Relaxed structures from a DFT study of Ag substituting for Ru at the Σ3 (112)[1-10] symmetric tilt grain boundary in CsCl-type RuAl

They can include metastable forms and reference structures, such as a clean host or a free molecule. Learned potentials proposed many of the starting structures, and made any amorphous part.

A bicrystal and its third vector (AgAl88Ru87), relaxed in r2SCAN:
176
Lattice="8.4373 5.1668 0.0001 -8.4373 5.1668 0.0001 0 0.0006 27.0965" pbc="T T T"
Al 1.053 0.949 0
Ru -3.164 3.514 -0.001
Ru 1.054 3.514 0
Ru 5.273 3.514 -0.001
Al -3.165 6.116 0
Al 1.055 6.116 0
Al 5.274 6.116 0
Ru 1.054 8.681 0
Ru -5.275 5.132 1.255
Ru -1.055 5.132 1.255
Ru 3.164 5.132 1.255
Ru 7.382 5.131 1.256
Al -1.055 2.569 1.361
Al 3.163 2.57 1.362
Al -1.055 7.737 1.363
Al 3.164 7.737 1.362
Ru 1.054 1.678 2.455
Al -3.165 4.267 2.516
Al 1.055 4.267 2.517
Al 5.273 4.267 2.518
Ru -3.164 6.845 2.455
Ru 1.054 6.845 2.455
Ru 5.273 6.845 2.455
Al 1.054 9.433 2.518
Al -1.055 0.875 3.746
Ru -5.273 3.453 3.737
Ru -1.055 3.452 3.734
Ru 3.163 3.453 3.737
Al -5.275 6.042 3.745
Al -1.055 6.042 3.747
Al 3.165 6.042 3.745
Ru -1.055 8.619 3.739
Al -3.162 2.57 4.921
Al 1.052 2.57 4.921
Ru -7.384 5.162 4.932
Ru -3.166 5.162 4.929
Ru 1.056 5.162 4.929
Ru 5.273 5.162 4.932
Al -3.165 7.737 4.922
Al 1.055 7.737 4.922
Ru -1.055 1.733 6.169
Al -5.275 4.322 6.17
Al -1.055 4.317 6.158
Al 3.165 4.322 6.17
Ru -5.277 6.905 6.166
Ru -1.055 6.904 6.169
Ru 3.166 6.905 6.166
Al -1.055 9.488 6.174
Al 1.051 0.849 7.369
Ru -3.164 3.434 7.367
Ru 1.053 3.434 7.367
Ru 5.273 3.435 7.368
Al -3.169 6.018 7.36
Al 1.059 6.018 7.36
Al 5.276 6.016 7.369
Ru 1.054 8.602 7.369
Al -1.055 2.594 8.615
Al 3.159 2.601 8.613
Ru -5.274 5.177 8.601
Ru -1.055 5.171 8.58
Ru 3.163 5.177 8.6
Ru 7.382 5.17 8.612
Al -1.055 7.764 8.616
Al 3.168 7.768 8.613
Ru 1.05 1.717 9.802
Al -3.154 4.3 9.787
Al 1.044 4.3 9.787
Al 5.268 4.296 9.795
Ru -3.169 6.886 9.792
Ru 1.059 6.886 9.792
Ru 5.277 6.884 9.802
Al 1.059 9.462 9.795
Al -1.055 0.897 11.032
Al -1.055 6.047 10.962
Al -5.278 6.077 11.021
Al 3.168 6.077 11.021
Ru -5.247 3.504 11.069
Ru -1.055 3.496 11.086
Ru 3.137 3.504 11.069
Ru -1.055 8.638 11.109
Al -3.236 7.784 12.135
Al 1.126 7.784 12.135
Al -3.162 2.593 12.186
Al 1.052 2.593 12.186
Ru -7.376 5.196 12.282
Ru -3.16 5.205 12.281
Ru 1.05 5.204 12.281
Ru 5.266 5.196 12.282
Ru -1.055 1.679 13.548
Al -5.265 4.243 13.548
Al -1.055 4.178 13.548
Al 3.155 4.243 13.548
Ru -5.269 6.846 13.548
Ru 3.159 6.846 13.548
Ag -1.055 6.853 13.548
Al -1.055 9.504 13.548
Ru -7.376 5.197 14.814
Ru -3.16 5.206 14.814
Ru 1.05 5.206 14.814
Ru 5.266 5.197 14.814
Al -3.162 2.594 14.909
Al 1.052 2.594 14.909
Al -3.236 7.785 14.961
Al 1.125 7.785 14.961
Ru -5.247 3.505 16.026
Ru -1.055 3.496 16.009
Ru 3.137 3.505 16.026
Ru -1.055 8.639 15.987
Al -1.055 0.897 16.064
Al -1.055 6.048 16.133
Al -5.279 6.078 16.075
Al 3.168 6.078 16.075
Ru 1.05 1.718 17.294
Al -3.154 4.301 17.309
Al 1.044 4.301 17.309
Al 5.268 4.297 17.301
Ru -3.169 6.887 17.304
Ru 1.059 6.887 17.304
Ru 5.277 6.885 17.294
Al 1.059 9.463 17.301
Al -1.055 2.595 18.481
Al 3.159 2.602 18.482
Ru -5.274 5.178 18.495
Ru -1.055 5.172 18.516
Ru 3.163 5.178 18.495
Ru 7.382 5.171 18.483
Al -1.055 7.765 18.479
Al 3.168 7.769 18.482
Al 1.051 0.85 19.726
Ru -3.164 3.435 19.728
Ru 1.053 3.435 19.729
Ru 5.273 3.436 19.727
Al -3.169 6.019 19.736
Al 1.059 6.019 19.736
Al 5.276 6.017 19.726
Ru 1.054 8.603 19.727
Ru -1.055 1.734 20.926
Al -5.275 4.323 20.926
Al -1.055 4.318 20.937
Al 3.165 4.323 20.926
Ru -5.277 6.906 20.929
Ru -1.055 6.905 20.927
Ru 3.166 6.906 20.929
Al -1.055 9.489 20.922
Al -3.162 2.571 22.174
Al 1.052 2.571 22.174
Ru -7.384 5.163 22.163
Ru -3.166 5.163 22.166
Ru 1.056 5.163 22.166
Ru 5.273 5.163 22.163
Al -3.165 7.738 22.173
Al 1.055 7.738 22.173
Al -1.055 0.876 23.35
Al -1.055 6.043 23.349
Ru -5.273 3.454 23.358
Ru -1.055 3.453 23.362
Ru 3.163 3.454 23.358
Al -5.275 6.043 23.351
Al 3.165 6.043 23.351
Ru -1.055 8.62 23.357
Ru 1.054 1.679 24.641
Al -3.165 4.268 24.579
Al 1.055 4.268 24.579
Al 5.273 4.268 24.577
Ru -3.164 6.846 24.641
Ru 1.054 6.846 24.641
Ru 5.273 6.845 24.641
Al 1.054 9.434 24.577
Al -1.055 2.57 25.735
Al 3.163 2.571 25.734
Al -1.055 7.738 25.733
Al 3.164 7.737 25.734
Ru -5.275 5.133 25.84
Ru -1.055 5.133 25.84
Ru 3.164 5.133 25.84
Ru 7.382 5.132 25.84

A bicrystal and its third vector (AgAl44Ru43), relaxed in r2SCAN:
88
Lattice="4.2186 5.1668 0 -4.2186 5.1668 0 0 0.0001 27.1202" pbc="T T T"
Ru 1.055 3.515 0.001
Al -3.165 6.118 0.001
Al 1.055 6.118 0.001
Ru 1.054 8.682 0.001
Ru -1.055 5.136 1.256
Ru 3.164 5.135 1.257
Al -1.055 2.572 1.361
Al -1.054 7.74 1.363
Ru 1.055 1.68 2.457
Al -3.164 4.268 2.517
Al 1.055 4.268 2.517
Ru 1.054 6.846 2.457
Ru -1.055 3.455 3.736
Al -1.055 6.044 3.747
Al 3.164 6.044 3.745
Ru -1.055 8.622 3.74
Al 1.054 2.572 4.923
Ru -3.164 5.163 4.93
Ru 1.055 5.163 4.93
Al 1.056 7.739 4.923
Ru -1.055 1.736 6.166
Al -1.055 4.317 6.162
Al 3.164 4.324 6.172
Ru -1.055 6.905 6.172
Ru 1.057 3.433 7.37
Al -3.168 6.015 7.365
Al 1.059 6.015 7.365
Ru 1.052 8.6 7.37
Al -1.055 2.589 8.608
Ru -1.055 5.164 8.583
Ru 3.164 5.17 8.607
Al -1.055 7.763 8.627
Ru 1.054 1.715 9.797
Al -3.176 4.297 9.796
Al 1.067 4.297 9.796
Ru 1.055 6.882 9.797
Al -1.055 6.052 10.967
Al 3.164 6.064 11.031
Ru -1.055 3.512 11.055
Ru -1.055 8.635 11.123
Al 0.987 2.606 12.147
Al 1.122 7.773 12.147
Ru -3.158 5.192 12.287
Ru 1.049 5.192 12.287
Ru -1.055 1.699 13.561
Al -1.055 4.184 13.561
Al 3.164 4.353 13.561
Ag -1.055 6.848 13.561
Ru -3.158 5.191 14.836
Ru 1.049 5.191 14.837
Al 0.987 2.605 14.976
Al 1.122 7.772 14.976
Ru -1.055 8.634 16
Ru -1.055 3.511 16.067
Al 3.164 6.063 16.092
Al -1.055 6.051 16.156
Ru 1.054 1.714 17.326
Al -3.176 4.296 17.327
Al 1.067 4.296 17.327
Ru 1.055 6.881 17.326
Al -1.055 2.588 18.514
Ru -1.055 5.163 18.54
Ru 3.164 5.169 18.516
Al -1.055 7.762 18.496
Ru 1.057 3.432 19.753
Al -3.169 6.014 19.758
Al 1.059 6.014 19.758
Ru 1.052 8.599 19.753
Ru -1.055 1.735 20.956
Al -1.055 4.316 20.96
Al 3.164 4.323 20.95
Ru -1.055 6.904 20.951
Al 1.054 2.571 22.2
Ru -3.164 5.162 22.192
Ru 1.055 5.162 22.193
Al 1.055 7.738 22.2
Ru -1.055 3.453 23.387
Al -1.055 6.043 23.376
Al 3.164 6.043 23.378
Ru -1.055 8.62 23.383
Al -3.164 4.267 24.605
Al 1.055 4.267 24.605
Ru 1.055 1.679 24.666
Ru 1.054 6.846 24.666
Al -1.055 2.57 25.761
Al -1.055 7.738 25.76
Ru -1.055 5.135 25.866
Ru 3.164 5.133 25.866

A bicrystal and its third vector (AgAl22Ru21), relaxed in r2SCAN:
44
Lattice="4.2186 0 0 0 5.1668 0.0001 0 0.0007 27.2096" pbc="T T T"
Al 1.055 0.95 -0.001
Ru 1.055 3.517 0
Ru 3.164 5.137 1.259
Al 3.164 2.574 1.361
Ru 1.055 1.68 2.456
Al 1.055 4.268 2.513
Al 3.164 0.881 3.745
Ru 3.164 3.457 3.739
Al 1.055 2.571 4.923
Ru 1.055 5.162 4.928
Ru 3.164 1.735 6.169
Al 3.164 4.317 6.164
Al 1.055 0.849 7.362
Ru 1.055 3.434 7.374
Al 3.164 2.59 8.622
Ru 3.164 5.16 8.585
Ru 1.055 1.716 9.792
Al 1.055 4.306 9.809
Al 3.164 0.877 10.975
Ru 3.164 3.488 11.109
Al 1.055 2.615 12.11
Ru 1.055 0.03 12.322
Ag 3.164 1.691 13.604
Al 3.164 4.281 13.604
Ru 1.055 0.033 14.887
Al 1.055 2.618 15.099
Ru 3.164 3.491 16.1
Al 3.164 0.881 16.234
Ru 1.055 1.719 17.417
Al 1.055 4.31 17.399
Al 3.165 2.593 18.587
Ru 3.165 5.163 18.625
Al 1.055 0.853 19.847
Ru 1.055 3.439 19.835
Ru 3.165 1.74 21.04
Al 3.165 4.322 21.046
Al 1.055 2.576 22.286
Ru 1.055 5.167 22.281
Al 3.164 0.886 23.464
Ru 3.165 3.462 23.471
Al 1.055 4.273 24.696
Ru 1.055 1.685 24.753
Al 3.164 2.578 25.848
Ru 3.164 5.141 25.95
